Relaxed structures: Cu2SnCl6

Sheets with different numbers of (0001) layers were taken from layered Cu2SnCl6, stacked as in the bulk. Indices refer to the conventional cell of the ordered crystal (R-3). Each sheet stands free in vacuum, and its atoms and in-plane lattice relaxed.

Cu2SnCl6 (R-3), relaxed in rVV10 (our DFT code):
{"group": "R-3", "cell": {"a": 6.396, "c": 17.816}, "sites": [["Cl", "18f", 0.0009, 0.3512, 0.2505], ["Cu", "6c", 0, 0, 0.2544], ["Sn", "3a", 0, 0, 0]]}

Cu2SnCl6 (R-3), relaxed in r2SCAN+D3(BJ) (our DFT code):
{"group": "R-3", "cell": {"a": 6.32, "c": 17.651}, "sites": [["Cl", "18f", 0.0061, 0.6522, 0.7481], ["Cu", "6c", 0, 0, 0.2583], ["Sn", "3a", 0, 0, 0]]}

Cu2SnCl6 (R-3), relaxed in r2SCAN+rVV10 (our DFT code):
{"group": "R-3", "cell": {"a": 6.309, "c": 17.556}, "sites": [["Cl", "18f", 0.0047, 0.3539, 0.7484], ["Cu", "6c", 0, 0, 0.2584], ["Sn", "3a", 0, 0, 0]]}

Cu2SnCl6 (R-3), relaxed in vdW-DF-cx (SIESTA):
{"group": "R-3", "cell": {"a": 6.347, "c": 17.268}, "sites": [["Cl", "18f", 0.0059, 0.6494, 0.25], ["Cu", "6c", 0, 0, 0.2657], ["Sn", "3a", 0, 0, 0]]}

A sheet of Cu2SnCl6 (R-3), 1 layer, relaxed in HSE06+D3 (VASP):
9
Lattice="6.4467 0 0 -3.2234 5.583 0 0 0 15.9522" pbc="T T F"
Cl 1.996 0.021 6.537
Cl 5.431 1.718 6.537
Cl 2.244 3.844 6.537
Cu 0 3.722 6.767
Sn 0 0 7.976
Cu 3.223 1.861 9.185
Cl 0.98 1.739 9.415
Cl -2.207 3.865 9.415
Cl 1.228 5.562 9.415

A sheet of Cu2SnCl6 (R-3), 1 layer, relaxed in rVV10 (our DFT code):
9
Lattice="6.4257 0 0 -3.2129 5.5649 0 0 0 15.9522" pbc="T T F"
Cl 2.082 0.072 6.499
Cl 5.323 1.767 6.499
Cl 2.234 3.726 6.499
Cu 0 3.71 6.682
Sn 0 0 7.976
Cu 3.213 1.855 9.271
Cl 0.979 1.839 9.453
Cl -2.11 3.798 9.453
Cl 1.131 5.493 9.453

A sheet of Cu2SnCl6 (R-3), 1 layer, relaxed in r2SCAN+D3(BJ) (our DFT code):
9
Lattice="6.3539 0 0 -3.1769 5.5026 0 0 0 15.9522" pbc="T T F"
Cl 2.028 0.05 6.541
Cl 5.297 1.731 6.541
Cl 2.207 3.722 6.541
Cu 0 3.668 6.8
Sn 0 0 7.976
Cu 3.177 1.834 9.152
Cl 0.97 1.781 9.411
Cl -2.12 3.772 9.411
Cl 1.149 5.452 9.411

A sheet of Cu2SnCl6 (R-3), 1 layer, relaxed in r2SCAN+rVV10 (our DFT code):
9
Lattice="6.3347 0 0 -3.1674 5.486 0 0 0 15.9522" pbc="T T F"
Cl 2.028 0.06 6.545
Cl 5.269 1.726 6.545
Cl 2.205 3.7 6.545
Cu 0 3.657 6.822
Sn 0 0 7.976
Cu 3.167 1.829 9.13
Cl 0.962 1.786 9.407
Cl -2.102 3.76 9.407
Cl 1.14 5.426 9.407

A sheet of Cu2SnCl6 (R-3), 1 layer, relaxed in vdW-DF-cx (SIESTA):
9
Lattice="6.3323 0 0 -3.1661 5.4839 0 0 0 15.9522" pbc="T T F"
Cl 2.095 0.08 6.563
Cl 5.215 1.774 6.563
Cl 2.188 3.63 6.563
Cu 0 3.656 7.339
Sn 0 0 7.976
Cu 3.166 1.828 8.613
Cl 0.978 1.854 9.39
Cl -2.049 3.71 9.39
Cl 1.071 5.404 9.39

A sheet of Cu2SnCl6 (R-3), 2 layers, relaxed in HSE06+D3 (VASP):
18
Lattice="6.4274 0 0 -3.2137 5.5663 0 0 0 21.8907" pbc="T T F"
Cl 1.995 0.032 6.437
Cl 5.402 1.712 6.437
Cl 2.244 3.823 6.437
Cu 0 3.711 6.668
Sn 0 0 7.87
Cu 3.214 1.855 9.175
Cl 0.962 1.747 9.315
Cl -2.182 3.86 9.315
Cl 1.22 5.526 9.315
Cl 2.252 0.109 12.576
Cl 5.207 1.896 12.576
Cl 2.182 3.562 12.576
Cu 0 0 12.715
Sn 3.214 1.855 14.021
Cu 0 3.711 15.222
Cl 4.239 0.143 15.454
Cl 1.219 1.824 15.454
Cl 4.184 3.599 15.454

A sheet of Cu2SnCl6 (R-3), 2 layers, relaxed in rVV10 (our DFT code):
18
Lattice="6.4091 0 0 -3.2046 5.5505 0 0 0 21.8907" pbc="T T F"
Cl 2.083 0.081 6.491
Cl 5.297 1.764 6.491
Cl 2.233 3.706 6.491
Cu 0 3.7 6.677
Sn 0 0 7.957
Cl 0.96 1.845 9.447
Cu 3.205 1.85 9.38
Cl -2.087 3.797 9.447
Cl 1.127 5.459 9.447
Cl 2.244 0.005 12.444
Cl 5.282 1.941 12.444
Cl 2.087 3.604 12.444
Cu 0 0 12.51
Sn 3.205 1.85 13.933
Cu 0 3.7 15.214
Cl 4.317 0.087 15.4
Cl 1.121 1.769 15.4
Cl 4.176 3.695 15.4

A sheet of Cu2SnCl6 (R-3), 2 layers, relaxed in r2SCAN+D3(BJ) (our DFT code):
18
Lattice="6.3361 0 0 -3.1681 5.4873 0 0 0 21.8907" pbc="T T F"
Cl 2.028 0.058 6.564
Cl 5.272 1.727 6.564
Cl 2.205 3.702 6.564
Cu 0 3.658 6.833
Sn 0 0 7.986
Cu 3.168 1.829 9.327
Cl 0.949 1.787 9.437
Cl -2.095 3.772 9.437
Cl 1.146 5.416 9.437
Cl 2.219 0.042 12.454
Cl 5.19 1.901 12.454
Cl 2.095 3.544 12.454
Cu 0 0 12.564
Sn 3.168 1.829 13.904
Cu 0 3.658 15.058
Cl 4.232 0.102 15.327
Cl 1.14 1.771 15.327
Cl 4.131 3.614 15.327

A sheet of Cu2SnCl6 (R-3), 2 layers, relaxed in r2SCAN+rVV10 (our DFT code):
18
Lattice="6.321 0 0 -3.1605 5.4741 0 0 0 21.8907" pbc="T T F"
Cl 2.029 0.067 6.582
Cl 5.249 1.724 6.582
Cl 2.204 3.684 6.582
Cu 0 3.649 6.863
Sn 0 0 8
Cu 3.16 1.825 9.326
Cl 0.942 1.791 9.448
Cl -2.08 3.763 9.448
Cl 1.139 5.394 9.448
Cl 2.219 0.034 12.442
Cl 5.182 1.905 12.442
Cl 2.08 3.536 12.442
Cu 0 0 12.565
Sn 3.16 1.825 13.891
Cu 0 3.649 15.027
Cl 4.232 0.101 15.309
Cl 1.132 1.758 15.309
Cl 4.117 3.615 15.309

A sheet of Cu2SnCl6 (R-3), 2 layers, relaxed in vdW-DF-cx (SIESTA):
18
Lattice="6.3468 0 0 -3.1734 5.4965 0 0 0 21.8907" pbc="T T F"
Cl 2.09 0.093 6.636
Cl 5.221 1.763 6.636
Cl 2.209 3.64 6.636
Cu 0 3.664 7.209
Sn 0 0 8.034
Cu 3.173 1.832 9.214
Cl 0.928 1.861 9.502
Cl -2.025 3.762 9.502
Cl 1.097 5.37 9.502
Cl -1.097 1.959 12.389
Cl 2.025 3.567 12.389
Cl -0.928 5.467 12.389
Cu 0 0 12.677
Sn 3.173 1.832 13.857
Cu 0 3.664 14.682
Cl 4.299 0.069 15.254
Cl 1.083 1.739 15.254
Cl 4.138 3.689 15.254
